Relaxed crystal structures

NbRh (Pmma), relaxed in PBE:
{"group": "Pmma", "cell": {"a": 4.572, "b": 2.837, "c": 4.919}, "sites": [["Nb", "2e", 0.25, 0, 0.1965], ["Rh", "2f", 0.25, 0.5, 0.6878]]}

Rh2NbIn (Fm-3m), relaxed in PBE:
{"group": "Fm-3m", "cell": {"a": 6.424}, "sites": [["Nb", "4a", 0, 0, 0], ["In", "4b", 0.5, 0.5, 0.5], ["Rh", "8c", 0.25, 0.25, 0.25]]}

NbRh2Zn (Fm-3m), relaxed in PBE:
{"group": "Fm-3m", "cell": {"a": 6.209}, "sites": [["Nb", "4a", 0, 0, 0], ["Zn", "4b", 0.5, 0.5, 0.5], ["Rh", "8c", 0.25, 0.25, 0.25]]}

Rh2NbGa (Fm-3m), relaxed in PBE:
{"group": "Fm-3m", "cell": {"a": 6.246}, "sites": [["Nb", "4a", 0, 0, 0], ["Ga", "4b", 0.5, 0.5, 0.5], ["Rh", "8c", 0.25, 0.25, 0.25]]}

Nb3Mo3Rh2 (R32), relaxed in PBE:
{"group": "R32", "cell": {"a": 7.15, "c": 8.84}, "sites": [["Nb", "9d", 0.7447, 0, 0], ["Mo", "9e", 0.2413, 0, 0.5], ["Rh", "6c", 0, 0, 0.2406]]}

Nb2MoRh (P42/mmc), relaxed in PBE:
{"group": "P4_2/mmc", "cell": {"a": 5.108, "c": 5.085}, "sites": [["Nb", "4k", 0.25, 0.5, 0.5], ["Mo", "2e", 0, 0, 0.25], ["Rh", "2c", 0, 0.5, 0]]}

Nb5Rh3 (P-4m2), relaxed in PBE:
{"group": "P-4m2", "cell": {"a": 5.101, "c": 5.115}, "sites": [["Rh", "1a", 0, 0, 0], ["Nb", "1d", 0, 0, 0.5], ["Nb", "4k", 0.2514, 0.5, 0.2398], ["Rh", "2g", 0, 0.5, 0.7328]]}

Nb5Rh2Pt (Pmm2), relaxed in PBE:
{"group": "Pmm2", "cell": {"a": 5.119, "b": 5.116, "c": 5.124}, "sites": [["Rh", "1a", 0, 0, 0], ["Nb", "1a", 0, 0, 0.4951], ["Pt", "1b", 0, 0.5, 0.7337], ["Rh", "1c", 0.5, 0, 0.2654], ["Nb", "2f", 0.2523, 0.5, 0.236], ["Nb", "2h", 0.5, 0.2495, 0.7609]]}

Nb5CoRh2 (P-4m2), relaxed in PBE:
{"group": "P-4m2", "cell": {"a": 5.076, "c": 5.053}, "sites": [["Co", "1a", 0, 0, 0], ["Nb", "1d", 0, 0, 0.5], ["Nb", "4k", 0.2497, 0.5, 0.24], ["Rh", "2g", 0, 0.5, 0.7412]]}

ScNbRh2 (Fm-3m), relaxed in PBE:
{"group": "Fm-3m", "cell": {"a": 6.419}, "sites": [["Nb", "4a", 0, 0, 0], ["Sc", "4b", 0.5, 0.5, 0.5], ["Rh", "8c", 0.25, 0.25, 0.25]]}

Rh2NbAl (Fm-3m), relaxed in PBE:
{"group": "Fm-3m", "cell": {"a": 6.238}, "sites": [["Nb", "4a", 0, 0, 0], ["Al", "4b", 0.5, 0.5, 0.5], ["Rh", "8c", 0.25, 0.25, 0.25]]}

Nb4VRh3 (P-4m2), relaxed in PBE:
{"group": "P-4m2", "cell": {"a": 5.054, "c": 5.045}, "sites": [["Rh", "1a", 0, 0, 0], ["V", "1d", 0, 0, 0.5], ["Nb", "4k", 0.2506, 0.5, 0.2443], ["Rh", "2g", 0, 0.5, 0.7329]]}
